Relaxed structures from a DFT study of B on Al's site at the intrinsic stacking fault on (111) in AlSb (F-43m)

They can include metastable forms, forms that only their symmetry keeps from distorting, and reference structures, such as a clean host or a free molecule. Many lattices were held, and may come from another functional. Learned potentials proposed many of the starting structures, and made any amorphous part.

A periodic cell with the fault and a point defect at one site (95 Al, 1 B and 96 Sb atoms), relaxed in r2SCAN:
192
Lattice="13.1117 -7.5701 0 0 15.1401 0 0 0 28.5801" pbc="T T T"
Sb 6.558 -3.786 2.668
Sb 10.922 -3.782 2.655
Sb -0.001 0 2.658
Sb 4.372 0 2.659
Sb 8.743 -0.001 2.668
Sb 2.185 3.786 2.659
Sb 6.561 3.788 2.656
Sb 10.925 3.784 2.667
Sb 0.001 7.572 2.668
Sb 4.37 7.572 2.668
Sb 8.74 7.569 2.667
Sb 2.185 11.35 2.655
Al 13.108 -5.044 3.546
Al 4.375 2.526 3.546
Al 2.186 13.874 3.546
Al 8.744 -5.049 3.565
Al 6.556 -1.261 3.559
Al 10.93 -1.263 3.565
Al 8.739 2.522 3.565
Al 2.186 6.308 3.56
Al 6.553 6.307 3.565
Al 10.928 6.309 3.558
Al 0 10.097 3.565
Al 4.371 10.097 3.565
Sb 8.748 -5.052 6.247
Sb 13.107 -5.044 6.223
Sb 6.556 -1.261 6.238
Sb 10.935 -1.265 6.247
Sb 4.376 2.526 6.224
Sb 8.735 2.518 6.247
Sb 2.186 6.308 6.239
Sb 6.548 6.305 6.247
Sb 10.927 6.308 6.237
Sb -0.001 10.102 6.247
Sb 4.372 10.102 6.247
Sb 2.186 13.872 6.223
Al 10.938 -6.314 7.145
Al 4.37 -2.511 7.145
Al 8.743 -2.524 7.129
Al 2.186 1.262 7.084
Al 6.546 1.256 7.146
Al 10.927 1.262 7.138
Al 0.011 5.04 7.146
Al 4.361 5.04 7.146
Al 8.741 5.046 7.129
Al 2.186 8.833 7.13
Al 6.556 8.832 7.137
Al 0.001 12.629 7.145
Sb 10.952 -6.317 9.828
Sb 4.366 -2.498 9.829
Sb 8.739 -2.522 9.804
Sb 2.186 1.261 9.751
Sb 6.531 1.253 9.829
Sb 10.927 1.261 9.816
Sb 0.021 5.029 9.829
Sb 4.351 5.029 9.83
Sb 8.744 5.048 9.804
Sb 2.186 8.828 9.804
Sb 6.556 8.831 9.816
Sb 0.006 12.642 9.828
Al 6.55 -3.777 10.705
Al 10.926 -3.785 10.698
Al 8.731 0.002 10.705
Al 6.558 3.786 10.699
Al 10.934 3.793 10.704
Al 0.004 7.56 10.705
Al 4.368 7.56 10.705
Al 8.752 7.572 10.704
Al 2.186 11.354 10.698
Al 0.05 0.028 10.758
Al 4.321 0.028 10.76
Al 2.186 3.727 10.761
Sb 10.91 -3.776 13.381
Sb 6.512 -3.749 13.391
Sb 8.685 0.019 13.391
Sb 6.572 3.795 13.382
Sb 10.971 3.823 13.39
Sb 0.009 7.513 13.391
Sb 4.36 7.513 13.391
Sb 8.797 7.589 13.39
Sb 2.186 11.335 13.381
Sb 0.247 0.142 13.472
Sb 4.124 0.141 13.474
Sb 2.184 3.5 13.475
Al 11.016 -6.291 14.281
Al 4.311 -2.457 14.282
Al 8.723 -2.514 14.283
B 2.185 1.26 14.267
Al 6.465 1.279 14.282
Al 10.925 1.262 14.27
Al 0.029 4.961 14.283
Al 4.34 4.96 14.283
Al 8.759 5.057 14.283
Al 2.184 8.81 14.283
Al 6.556 8.83 14.27
Al 0.06 12.685 14.282
Sb 2.187 1.263 16.659
Sb 10.929 -6.304 16.963
Sb 8.74 -2.524 16.967
Sb 13.109 -2.526 16.964
Sb 6.555 1.266 16.963
Sb 10.925 1.262 16.957
Sb 4.374 5.044 16.964
Sb 8.742 5.047 16.967
Sb 2.185 8.831 16.968
Sb 6.556 8.831 16.957
Sb 0.004 12.617 16.963
Sb 4.367 12.616 16.964
Al 0.042 0.024 17.773
Al 4.331 0.023 17.774
Al 2.186 3.74 17.774
Al 10.927 -3.785 17.861
Al 8.74 0.001 17.854
Al 13.11 0 17.854
Al 6.556 3.785 17.861
Al 10.929 3.785 17.853
Al 4.372 7.57 17.854
Al 8.743 7.572 17.853
Al 2.185 11.355 17.861
Al 6.555 11.353 17.854
Sb 10.925 -3.784 20.535
Sb 0.027 0.016 20.468
Sb 4.344 0.015 20.469
Sb 8.737 0.004 20.528
Sb 13.108 -0.004 20.528
Sb 2.185 3.756 20.47
Sb 6.557 3.786 20.535
Sb 10.931 3.786 20.527
Sb 4.372 7.565 20.528
Sb 8.744 7.574 20.527
Sb 2.185 11.354 20.535
Sb 6.55 11.355 20.528
Al 8.738 -5.044 21.423
Al 2.185 -1.255 21.407
Al 10.921 -1.261 21.424
Al 6.533 -1.25 21.387
Al 0.005 2.521 21.407
Al 4.365 2.52 21.407
Al 8.744 2.527 21.423
Al 2.184 6.284 21.387
Al 6.56 6.309 21.423
Al 10.949 6.322 21.386
Al 0.001 10.09 21.423
Al 4.368 10.089 21.423
Sb 8.738 -5.045 24.1
Sb 2.185 -1.258 24.087
Sb 6.544 -1.255 24.073
Sb 10.924 -1.26 24.1
Sb 0.002 2.522 24.088
Sb 4.368 2.522 24.088
Sb 8.743 2.525 24.1
Sb 2.185 6.295 24.073
Sb 6.558 6.309 24.1
Sb 10.937 6.315 24.072
Sb 0 10.091 24.1
Sb 4.37 10.091 24.1
Al 10.928 -6.308 24.985
Al 4.369 -2.522 24.985
Al 8.73 -2.517 24.98
Al 2.185 1.262 24.989
Al 6.554 1.262 24.985
Al 10.926 1.262 24.997
Al 0 5.045 24.985
Al 4.37 5.045 24.986
Al 8.752 5.053 24.98
Al 2.185 8.819 24.981
Al 6.556 8.832 24.996
Al 0.001 12.619 24.985
Sb 10.926 -6.308 27.665
Sb 4.371 -2.524 27.665
Sb 8.734 -2.52 27.662
Sb 2.185 1.262 27.667
Sb 6.556 1.262 27.666
Sb 10.926 1.262 27.675
Sb 0 5.047 27.666
Sb 4.371 5.047 27.666
Sb 8.747 5.05 27.662
Sb 2.185 8.824 27.662
Sb 6.555 8.832 27.675
Sb 0 12.616 27.665
Al 6.555 -3.784 28.567
Al 10.922 -3.782 28.555
Al -0.001 0 28.56
Al 4.371 0 28.561
Al 8.74 0 28.567
Al 2.185 3.786 28.561
Al 6.561 3.788 28.555
Al 10.927 3.786 28.567
Al 0 7.569 28.568
Al 4.37 7.569 28.567
Al 8.742 7.57 28.567
Al 2.185 11.35 28.555

A periodic cell with the fault and a point defect at one site (95 Al, 1 B and 96 Sb atoms), relaxed in r2SCAN:
192
Lattice="13.1117 -7.5701 0 0 15.1401 0 0 0 28.5801" pbc="T T T"
Al 6.563 -3.789 0
Al 6.549 3.781 0
Al 0 7.578 0
Sb 6.572 -3.795 2.683
Sb 10.926 -3.782 2.67
Sb -0.001 0 2.661
Sb 4.373 -0.001 2.67
Sb 8.741 0 2.662
Sb 2.185 3.788 2.67
Sb 6.539 3.775 2.683
Sb 10.924 3.784 2.67
Sb 0 7.589 2.683
Sb 4.37 7.57 2.662
Sb 8.738 7.569 2.67
Sb 2.187 11.354 2.67
Al 8.76 -5.058 3.593
Al 2.185 -1.261 3.554
Al 6.56 -1.266 3.561
Al 10.927 -1.256 3.561
Al 0 2.523 3.554
Al 4.351 2.512 3.593
Al 8.735 2.522 3.561
Al 2.184 6.314 3.561
Al 6.551 6.305 3.561
Al 10.927 6.309 3.554
Al 0 10.116 3.593
Al 4.376 10.092 3.561
Sb 2.186 -1.262 6.23
Sb 6.564 -1.268 6.238
Sb 10.927 -1.252 6.238
Sb 0 2.524 6.23
Sb 8.732 2.519 6.238
Sb 2.184 6.318 6.238
Sb 6.548 6.303 6.238
Sb 10.926 6.308 6.23
Sb 4.38 10.089 6.238
Sb 8.78 -5.069 6.284
Sb 4.331 2.501 6.284
Sb 0 10.138 6.284
Al 4.372 -2.524 7.118
Al 8.751 -2.53 7.133
Al 6.545 1.256 7.133
Al 10.927 1.274 7.133
Al 0 5.049 7.118
Al 4.36 5.04 7.133
Al 8.739 5.046 7.118
Al 2.184 8.844 7.133
Al 6.567 8.826 7.133
Al 10.979 -6.339 7.191
Al 2.132 1.231 7.191
Al 0 12.678 7.191
Sb 8.786 -2.556 9.806
Sb 4.384 -2.531 9.791
Sb 6.505 1.24 9.806
Sb 10.934 1.317 9.806
Sb 4.326 5.013 9.806
Sb 8.728 5.039 9.791
Sb 0 5.062 9.791
Sb 6.607 8.81 9.806
Sb 2.179 8.886 9.806
Sb 11.17 -6.449 9.894
Sb 1.942 1.121 9.893
Sb 0 12.898 9.893
Al 10.985 -3.853 10.694
Al 6.574 -3.795 10.688
B 0.001 0 10.683
Al 4.283 -0.017 10.694
Al 8.742 0 10.69
Al 2.127 3.718 10.694
Al 6.539 3.775 10.688
Al 10.956 3.869 10.695
Al 0.001 7.59 10.688
Al 4.371 7.57 10.69
Al 8.83 7.553 10.694
Al 2.156 11.439 10.694
Sb 0.001 0 13.078
Sb 6.556 -3.785 13.374
Sb 10.929 -3.784 13.375
Sb 4.371 -0.003 13.375
Sb 8.742 0 13.377
Sb 2.184 3.786 13.375
Sb 6.557 3.785 13.374
Sb 10.924 3.786 13.376
Sb 0.001 7.569 13.374
Sb 4.371 7.57 13.377
Sb 8.742 7.567 13.375
Sb 2.188 11.356 13.375
Al 10.966 -6.331 14.193
Al 2.146 1.239 14.193
Al 0 12.661 14.193
Al 4.371 -2.524 14.275
Al 8.74 -2.525 14.274
Al 6.555 1.263 14.274
Al 10.929 1.261 14.274
Al 0 5.046 14.275
Al 4.372 5.045 14.274
Al 8.742 5.046 14.275
Al 2.184 8.831 14.274
Al 6.557 8.833 14.274
Sb 10.951 -6.322 16.901
Sb 2.163 1.248 16.901
Sb 0.001 12.644 16.901
Sb 4.376 -2.526 16.959
Sb 8.746 -2.525 16.96
Sb 6.554 1.26 16.96
Sb 10.928 1.265 16.96
Sb 4.368 5.044 16.96
Sb 8.738 5.044 16.959
Sb 0.001 5.051 16.959
Sb 2.187 8.835 16.96
Sb 6.561 8.83 16.96
Al 10.933 -3.802 17.832
Al 4.355 0.004 17.832
Al 2.181 3.768 17.832
Al 10.94 3.798 17.832
Al 8.76 7.574 17.832
Al 2.175 11.368 17.832
Al 6.56 -3.787 17.856
Al 0.001 0 17.854
Al 8.743 0 17.856
Al 6.554 3.783 17.856
Al 0.002 7.574 17.856
Al 4.372 7.57 17.856
Sb 6.556 -3.785 20.531
Sb 10.928 -3.793 20.514
Sb 0.001 0 20.53
Sb 4.364 0.003 20.514
Sb 8.742 0 20.531
Sb 2.186 3.776 20.514
Sb 6.557 3.785 20.531
Sb 10.934 3.789 20.514
Sb 0.001 7.569 20.532
Sb 4.371 7.57 20.531
Sb 8.749 7.573 20.514
Sb 2.179 11.359 20.514
Al 8.744 -5.048 21.42
Al 2.187 -1.262 21.422
Al 6.55 -1.258 21.416
Al 10.927 -1.269 21.417
Al 0.001 2.524 21.422
Al 4.37 2.522 21.42
Al 8.749 2.527 21.416
Al 2.186 6.301 21.417
Al 6.563 6.312 21.417
Al 10.927 6.308 21.422
Al 0.001 10.095 21.42
Al 4.365 10.097 21.416
Sb 8.742 -5.047 24.098
Sb 2.187 -1.263 24.103
Sb 6.553 -1.26 24.098
Sb 10.927 -1.266 24.098
Sb 0 2.525 24.103
Sb 4.37 2.523 24.098
Sb 8.744 2.525 24.098
Sb 2.185 6.305 24.098
Sb 6.559 6.31 24.098
Sb 10.925 6.307 24.102
Sb 0 10.094 24.098
Sb 4.368 10.095 24.098
Al 10.926 -6.308 24.995
Al 4.372 -2.524 25.002
Al 8.739 -2.523 24.992
Al 2.186 1.262 24.995
Al 6.558 1.263 24.992
Al 10.928 1.26 24.992
Al 0 5.048 25.002
Al 4.373 5.047 24.992
Al 8.741 5.046 25.002
Al 2.185 8.83 24.992
Al 6.555 8.833 24.992
Al 0 12.616 24.995
Sb 10.925 -6.308 27.674
Sb 4.375 -2.526 27.684
Sb 8.74 -2.524 27.672
Sb 2.186 1.262 27.674
Sb 6.555 1.262 27.672
Sb 10.927 1.261 27.672
Sb 4.371 5.046 27.672
Sb 8.736 5.044 27.684
Sb 0 5.052 27.684
Sb 2.184 8.831 27.672
Sb 6.556 8.832 27.672
Sb 0 12.615 27.674
Al 10.925 -3.784 28.571
Al 0 0 28.564
Al 4.372 0.001 28.571
Al 8.741 0 28.565
Al 2.187 3.786 28.571
Al 10.926 3.783 28.571
Al 4.37 7.57 28.565
Al 8.74 7.571 28.571
Al 2.185 11.353 28.571

A periodic cell with the fault and a point defect at one site (95 Al, 1 B and 96 Sb atoms), relaxed in r2SCAN:
192
Lattice="13.1117 -7.5701 0 0 15.1401 0 0 0 28.5801" pbc="T T T"
Sb 6.55 -3.782 2.649
Sb 6.563 3.789 2.649
Sb 0.001 7.562 2.649
Sb 10.927 -3.785 2.652
Sb 0.001 0 2.656
Sb 4.372 0 2.652
Sb 8.742 0 2.664
Sb 2.186 3.785 2.652
Sb 10.927 3.784 2.652
Sb 4.371 7.57 2.664
Sb 8.741 7.57 2.652
Sb 2.186 11.355 2.652
Al 8.737 -5.044 3.542
Al 2.187 -1.262 3.548
Al 0.001 2.524 3.548
Al 4.376 2.526 3.542
Al 10.926 6.308 3.548
Al 0.001 10.088 3.542
Al 6.555 -1.262 3.555
Al 10.928 -1.263 3.555
Al 8.743 2.525 3.555
Al 2.185 6.307 3.555
Al 6.558 6.308 3.555
Al 4.37 10.095 3.555
Sb 8.737 -5.044 6.222
Sb 2.187 -1.263 6.227
Sb 6.556 -1.264 6.237
Sb 10.929 -1.261 6.237
Sb 0 2.525 6.227
Sb 4.376 2.526 6.222
Sb 8.74 2.525 6.237
Sb 2.184 6.309 6.237
Sb 6.557 6.306 6.237
Sb 10.925 6.307 6.227
Sb 0 10.088 6.222
Sb 4.372 10.095 6.237
Al 10.923 -6.306 7.112
Al 4.369 -2.522 7.135
Al 8.744 -2.524 7.131
Al 2.19 1.264 7.112
Al 6.554 1.26 7.131
Al 10.927 1.264 7.131
Al 0 5.044 7.135
Al 4.369 5.046 7.131
Al 8.744 5.048 7.135
Al 2.186 8.834 7.131
Al 6.558 8.83 7.131
Al 0 12.612 7.112
Sb 10.922 -6.306 9.788
Sb 4.366 -2.521 9.816
Sb 8.747 -2.526 9.811
Sb 2.19 1.264 9.788
Sb 6.551 1.258 9.811
Sb 10.926 1.268 9.811
Sb 0 5.042 9.816
Sb 4.365 5.044 9.811
Sb 8.746 5.049 9.816
Sb 2.186 8.838 9.811
Sb 6.561 8.828 9.811
Sb 0 12.612 9.788
Al 6.556 -3.785 10.704
Al 10.929 -3.796 10.72
Al 0 0 10.658
Al 4.36 0.003 10.72
Al 8.741 0 10.709
Al 2.183 3.774 10.72
Al 6.556 3.785 10.704
Al 10.935 3.792 10.72
Al 0 7.57 10.704
Al 4.371 7.57 10.709
Al 8.752 7.573 10.72
Al 2.177 11.363 10.72
Sb 0 0 13.336
Sb 6.555 -3.785 13.39
Sb 10.93 -3.813 13.416
Sb 4.344 0.01 13.416
Sb 8.741 0 13.399
Sb 2.181 3.757 13.416
Sb 6.556 3.785 13.39
Sb 10.948 3.802 13.416
Sb 0 7.569 13.39
Sb 4.37 7.57 13.399
Sb 8.767 7.58 13.416
Sb 2.164 11.372 13.416
Al 4.369 -2.523 14.29
Al 8.746 -2.532 14.291
Al 2.134 1.232 14.35
Al 6.546 1.26 14.291
Al 10.93 1.27 14.291
Al 0 5.045 14.29
Al 4.365 5.038 14.291
Al 8.742 5.047 14.29
Al 2.181 8.84 14.291
Al 6.565 8.83 14.291
Al 0 12.675 14.35
Al 10.977 -6.338 14.35
Sb 8.782 -2.559 16.976
Sb 4.383 -2.531 16.975
Sb 6.505 1.244 16.976
Sb 10.938 1.316 16.976
Sb 4.33 5.01 16.976
Sb 8.729 5.04 16.975
Sb 0 5.061 16.975
Sb 6.608 8.814 16.976
Sb 2.175 8.885 16.976
Sb 11.172 -6.45 17.065
Sb 1.94 1.12 17.064
Sb 0.001 12.901 17.064
Al 10.98 -3.855 17.863
Al 6.572 -3.794 17.863
B 0.001 0 17.859
Al 4.284 -0.011 17.864
Al 8.742 0 17.851
Al 2.133 3.715 17.864
Al 6.54 3.776 17.863
Al 10.962 3.866 17.864
Al 0.001 7.589 17.863
Al 4.371 7.57 17.851
Al 8.829 7.559 17.864
Al 2.151 11.436 17.864
Sb 0 0 20.23
Sb 6.56 -3.788 20.536
Sb 10.927 -3.785 20.532
Sb 4.37 -0.001 20.532
Sb 8.742 0 20.525
Sb 2.185 3.785 20.532
Sb 6.552 3.782 20.536
Sb 10.926 3.785 20.532
Sb 0.001 7.575 20.536
Sb 4.371 7.57 20.525
Sb 8.742 7.569 20.532
Sb 2.186 11.356 20.532
Al 2.145 -1.238 21.34
Al 0.001 2.477 21.34
Al 10.967 6.331 21.34
Al 8.746 -5.049 21.425
Al 6.558 -1.263 21.419
Al 10.927 -1.26 21.419
Al 4.367 2.521 21.425
Al 8.74 2.522 21.419
Al 2.186 6.31 21.419
Al 6.555 6.307 21.419
Al 0.001 10.098 21.425
Al 4.373 10.092 21.419
Sb 2.159 -1.247 24.036
Sb 0.001 2.493 24.036
Sb 10.953 6.323 24.036
Sb 8.742 -5.047 24.101
Sb 6.554 -1.259 24.094
Sb 10.925 -1.266 24.094
Sb 4.371 2.523 24.101
Sb 8.746 2.523 24.094
Sb 2.188 6.305 24.094
Sb 6.559 6.311 24.094
Sb 0.001 10.094 24.101
Sb 4.367 10.093 24.094
Al 10.933 -6.312 24.976
Al 4.349 -2.511 24.954
Al 8.738 -2.523 24.99
Al 2.18 1.258 24.976
Al 6.559 1.264 24.99
Al 10.929 1.258 24.99
Al 0.001 5.021 24.954
Al 4.375 5.047 24.99
Al 8.764 5.059 24.954
Al 2.185 8.828 24.99
Al 6.555 8.834 24.99
Al 0.001 12.624 24.976
Sb 4.36 -2.517 27.64
Sb 0.001 5.033 27.64
Sb 8.753 5.053 27.64
Sb 10.93 -6.31 27.656
Sb 8.74 -2.522 27.667
Sb 2.183 1.26 27.656
Sb 6.559 1.263 27.667
Sb 10.927 1.259 27.667
Sb 4.373 5.048 27.667
Sb 2.186 8.829 27.667
Sb 6.554 8.833 27.667
Sb 0.001 12.62 27.656
Al 6.546 -3.779 28.548
Al 6.567 3.791 28.547
Al 0.001 7.557 28.547
Al 10.928 -3.787 28.552
Al 0.001 0 28.558
Al 4.369 0 28.552
Al 8.742 0 28.565
Al 2.186 3.783 28.552
Al 10.929 3.786 28.552
Al 4.371 7.57 28.565
Al 8.744 7.57 28.552
Al 2.185 11.356 28.552

A periodic cell with the fault and a point defect at one site (95 Al, 1 B and 96 Sb atoms), relaxed in r2SCAN:
192
Lattice="13.1117 -7.5701 0 0 15.1401 0 0 0 28.5801" pbc="T T T"
Sb 0.026 0.014 2.593
Sb 4.345 0.014 2.593
Sb 2.185 3.755 2.593
Sb 10.927 -3.786 2.654
Sb 8.739 0.002 2.651
Sb 6.555 3.784 2.655
Sb 10.93 3.785 2.651
Sb -0.001 7.566 2.65
Sb 4.371 7.566 2.651
Sb 8.743 7.572 2.65
Sb 2.185 11.355 2.655
Sb 6.552 11.355 2.651
Al 8.74 -5.045 3.545
Al 2.185 -1.255 3.531
Al 10.924 -1.262 3.545
Al 6.535 -1.25 3.512
Al 0.006 2.519 3.531
Al 4.365 2.52 3.531
Al 8.743 2.525 3.545
Al 2.185 6.283 3.512
Al 6.559 6.308 3.545
Al 10.948 6.32 3.512
Al 0.002 10.09 3.545
Al 4.369 10.09 3.545
Sb 8.74 -5.046 6.222
Sb 2.185 -1.259 6.212
Sb 6.545 -1.256 6.198
Sb 10.925 -1.261 6.222
Sb 0.003 2.521 6.211
Sb 4.368 2.521 6.212
Sb 8.743 2.524 6.222
Sb 2.185 6.296 6.197
Sb 6.557 6.309 6.222
Sb 10.937 6.314 6.198
Sb 0 10.091 6.222
Sb 4.37 10.091 6.222
Al 10.929 -6.308 7.108
Al 4.369 -2.522 7.109
Al 8.732 -2.518 7.104
Al 2.186 1.261 7.113
Al 6.554 1.262 7.109
Al 10.927 1.261 7.119
Al 0.001 5.044 7.109
Al 4.37 5.044 7.109
Al 8.751 5.052 7.104
Al 2.186 8.821 7.104
Al 6.556 8.831 7.119
Al 0.002 12.618 7.109
Sb 10.927 -6.309 9.788
Sb 4.371 -2.523 9.788
Sb 8.737 -2.521 9.784
Sb 2.186 1.261 9.791
Sb 6.556 1.261 9.788
Sb 10.927 1.261 9.797
Sb 0.001 5.047 9.788
Sb 4.37 5.047 9.788
Sb 8.745 5.049 9.784
Sb 2.185 8.827 9.784
Sb 6.556 8.832 9.797
Sb 0 12.617 9.788
Al 6.556 -3.783 10.695
Al 10.925 -3.784 10.684
Al 0 0 10.692
Al 4.371 0 10.692
Al 8.74 -0.001 10.694
Al 2.186 3.785 10.691
Al 6.558 3.786 10.685
Al 10.926 3.787 10.694
Al 0.002 7.569 10.694
Al 4.369 7.569 10.694
Al 8.743 7.569 10.694
Al 2.186 11.352 10.685
Sb 6.559 -3.783 13.386
Sb 10.927 -3.785 13.376
Sb -0.001 -0.001 13.382
Sb 4.372 -0.001 13.382
Sb 8.741 -0.004 13.385
Sb 2.186 3.786 13.381
Sb 6.555 3.785 13.377
Sb 10.924 3.787 13.386
Sb 0.004 7.571 13.386
Sb 4.367 7.571 13.386
Sb 8.742 7.566 13.385
Sb 2.186 11.356 13.377
Al 10.926 -6.307 14.285
Al 8.748 -2.527 14.295
Al 2.185 1.262 14.28
Al 6.556 1.263 14.286
Al 10.927 1.262 14.283
Al -0.001 5.046 14.286
Al 4.372 5.046 14.286
Al 8.735 5.043 14.295
Al 2.186 8.839 14.296
Al 6.556 8.832 14.283
Al 0.001 12.616 14.286
Al 4.37 12.616 14.286
Sb 4.374 -2.523 16.976
Sb 8.759 -2.533 16.989
Sb 2.186 1.262 16.968
Sb 6.558 1.26 16.976
Sb 10.927 1.262 16.972
Sb 0.002 5.05 16.976
Sb 4.371 5.05 16.976
Sb 8.725 5.037 16.989
Sb 13.11 5.047 16.976
Sb 6.557 8.832 16.972
Sb 10.926 8.83 16.976
Sb 2.186 8.852 16.989
Al 6.563 -3.785 17.871
Al 10.948 -3.796 17.901
Al 0.002 0.001 17.865
Al 4.371 0.001 17.865
Al 8.746 -0.004 17.871
Al 2.186 3.785 17.865
Al 6.537 3.774 17.901
Al 10.922 3.784 17.871
Al 0.003 7.576 17.871
Al 4.37 7.576 17.871
Al 8.739 7.566 17.87
Al 2.186 11.379 17.902
Sb 6.565 -3.787 20.547
Sb 0 -0.001 20.54
Sb 4.372 0 20.541
Sb 8.748 -0.006 20.546
Sb 2.186 3.787 20.54
Sb 10.918 3.782 20.547
Sb 0.003 7.579 20.547
Sb 4.369 7.579 20.547
Sb 8.735 7.564 20.546
Sb 10.967 -3.808 20.591
Sb 6.517 3.762 20.591
Sb 2.186 11.402 20.592
Al 8.753 -5.051 21.44
Al 6.558 -1.262 21.433
Al 10.937 -1.269 21.44
Al 8.731 2.519 21.44
Al 2.186 6.31 21.433
Al 6.547 6.302 21.44
Al 10.926 6.308 21.433
Al 0.002 10.106 21.44
Al 4.37 10.106 21.44
Al 2.186 -1.2 21.502
Al 0.054 2.493 21.5
Al 4.319 2.493 21.501
Sb 8.792 -5.067 24.114
Sb 6.567 -1.268 24.108
Sb 10.969 -1.295 24.114
Sb 8.692 2.503 24.114
Sb 2.186 6.321 24.107
Sb 6.515 6.276 24.114
Sb 10.917 6.302 24.107
Sb 0.008 10.146 24.114
Sb 4.363 10.147 24.114
Sb 2.185 -0.98 24.206
Sb 0.243 2.383 24.203
Sb 4.13 2.385 24.205
Al 11.014 -6.319 24.999
Al 8.758 -2.533 24.993
Al 4.336 -2.442 24.999
B 2.187 1.263 24.995
Al 6.47 1.251 24.999
Al 10.927 1.261 24.99
Al 0.053 4.977 24.998
Al 4.319 4.978 24.999
Al 8.726 5.038 24.993
Al 6.556 8.833 24.99
Al 2.186 8.85 24.993
Al 0.034 12.697 24.999
Sb 2.186 1.261 27.367
Sb 4.372 -2.523 27.668
Sb 8.745 -2.526 27.668
Sb 6.557 1.26 27.669
Sb 10.926 1.261 27.664
Sb 0.001 5.047 27.668
Sb 4.37 5.047 27.668
Sb 8.738 5.044 27.668
Sb 2.185 8.836 27.668
Sb 6.556 8.831 27.664
Sb 10.926 8.83 27.668
Sb -0.001 12.617 27.669
Al 0.041 0.023 28.476
Al 4.331 0.023 28.477
Al 2.186 3.738 28.476
Al 6.558 -3.786 28.556
Al 10.93 -3.788 28.559
Al 8.743 -0.003 28.556
Al 6.553 3.783 28.559
Al 10.924 3.784 28.556
Al 0.001 7.572 28.556
Al 4.37 7.572 28.556
Al 8.74 7.568 28.555
Al 2.186 11.359 28.559
